Relaxed point defects in La3Mo2Ga3O12 (Ia-3d)

Each is one defect in a periodic cell, named by the atoms that it adds and removes. Nearby atoms may have rearranged, and its site needn't be the most stable one. Unless it was free, the lattice is the bulk crystal's, which may come from another functional.

One Ga vacancy (Ga11La12Mo8O48, net moment 1 μB), relaxed in r2SCAN:
79
Lattice="6.4365 6.4365 -6.4365 6.4365 6.4365 6.4365 6.4365 -6.4365 6.4365" pbc="T T T"
Mo 6.435 6.429 -6.414
O 7.665 3.899 -3.626
Mo 9.622 3.256 -3.179
La 8.137 6.439 -3.205
O 9.848 4.964 -2.4
O 6.019 5.762 -1.962
La 6.403 3.238 -1.597
O 8.95 2.726 -1.304
O 10.26 9.275 -1.326
O 3.888 3.636 -1.201
O 8.398 6.88 -0.683
O 12.232 4.569 -0.381
Ga 9.681 1.61 -0.009
La 9.622 4.848 -0.005
Ga 9.64 8.071 -0.006
La 3.238 1.602 0.051
O 5.735 1.968 0.41
O 7.12 4.47 0.423
O 12.168 10.873 0.418
O 1.968 -0.42 0.717
O 8.426 0.45 0.668
O 10.907 6.885 0.667
O 10.351 2.831 1.222
Ga 6.405 3.214 1.613
La 12.849 3.187 1.644
Ga 12.843 9.649 1.64
O 6.296 -0.87 1.813
O 13.271 5.795 1.947
O 12.451 0.688 1.989
O 3.41 1.497 2.445
O 10.03 -1.237 2.545
O 9.238 5.203 2.524
O 7.66 2.553 2.807
O 5.152 3.903 2.818
O 11.593 8.971 2.826
La 7.866 0.005 3.198
Ga 11.237 0.004 3.234
Mo 9.639 3.221 3.217
Mo 16.053 3.206 3.214
Ga 8.045 6.443 3.234
La 11.249 6.45 3.243
Ga 14.473 6.462 3.208
Mo 9.634 -3.207 3.25
O 14.097 2.534 3.64
O 11.611 3.918 3.632
O 7.679 -2.537 3.69
O 15.671 5.185 3.847
O 10.042 1.259 3.917
O 9.234 7.682 3.946
O 13.27 7.176 4.414
O 6.856 5.737 4.481
O 6.191 0.83 4.732
La 6.438 3.209 4.839
Ga 12.853 3.221 4.835
Ga 6.427 -3.195 4.862
O 8.957 3.619 5.215
O 17.35 6.838 5.74
O 8.398 -0.409 5.789
O 10.897 5.985 5.766
O 12.143 1.997 6.04
O 13.624 4.46 5.951
O 7.101 -4.447 6.064
Mo 6.442 0.034 6.424
Mo 12.865 0.017 6.447
La 9.666 1.591 6.4
Mo 12.903 6.413 6.417
Ga 9.649 -1.593 6.464
Ga 9.637 4.82 6.466
La 16.059 4.862 6.499
O 7.137 1.907 6.969
O 10.901 -0.403 7.153
O 15.415 2.817 7.694
O 8.934 -2.707 7.769
O 10.254 3.622 7.789
La 12.868 3.282 8.069
O 13.283 0.693 8.431
O 9.261 1.284 9.019
La 11.28 0.012 9.671
O 11.583 2.57 10.129
